Relaxed surfaces of Os5Pd2 (R-3m)

Miller indices refer to the conventional cell with roughly a = 2.7 Å, c = 46.2 Å. A slab's termination, or an adsorbate's site, needn't be the most stable one. Unless it was free, the lattice is the bulk crystal's, which may come from another functional.

A (0001) slab (Os5Pd2), relaxed in r2SCAN:
7
Lattice="2.7405 0 0 -1.3703 2.3734 0 0 0 27.4107" pbc="T T F"
Pd 0 0 7.195
Os 0 1.582 9.439
Os 0 0 11.504
Os 0 1.582 13.705
Os 1.37 0.791 15.907
Os 0 1.582 17.972
Pd 1.37 0.791 20.216
